Relaxed crystal structures

Ta2Se (P63/mmc), relaxed in r2SCAN+rVV10:
{"group": "P6_3/mmc", "cell": {"a": 3.326, "c": 11.405}, "sites": [["Ta", "4f", "1/3", "2/3", 0.0862], ["Se", "2b", 0, 0, 0.25]]}

Hf2Se (Pnnm), relaxed in r2SCAN+rVV10:
{"group": "Pnnm", "cell": {"a": 12.594, "b": 15.961, "c": 3.455}, "sites": [["Hf", "4g", 0.0356, 0.11, 0], ["Hf", "4g", 0.0778, 0.5783, 0], ["Hf", "4g", 0.2859, 0.6995, 0], ["Hf", "4g", 0.3579, 0.4735, 0], ["Hf", "4g", 0.372, 0.9214, 0], ["Hf", "4g", 0.4308, 0.2468, 0], ["Se", "4g", 0.0901, 0.29, 0], ["Se", "4g", 0.1788, 0.8472, 0], ["Se", "4g", 0.2547, 0.072, 0]]}
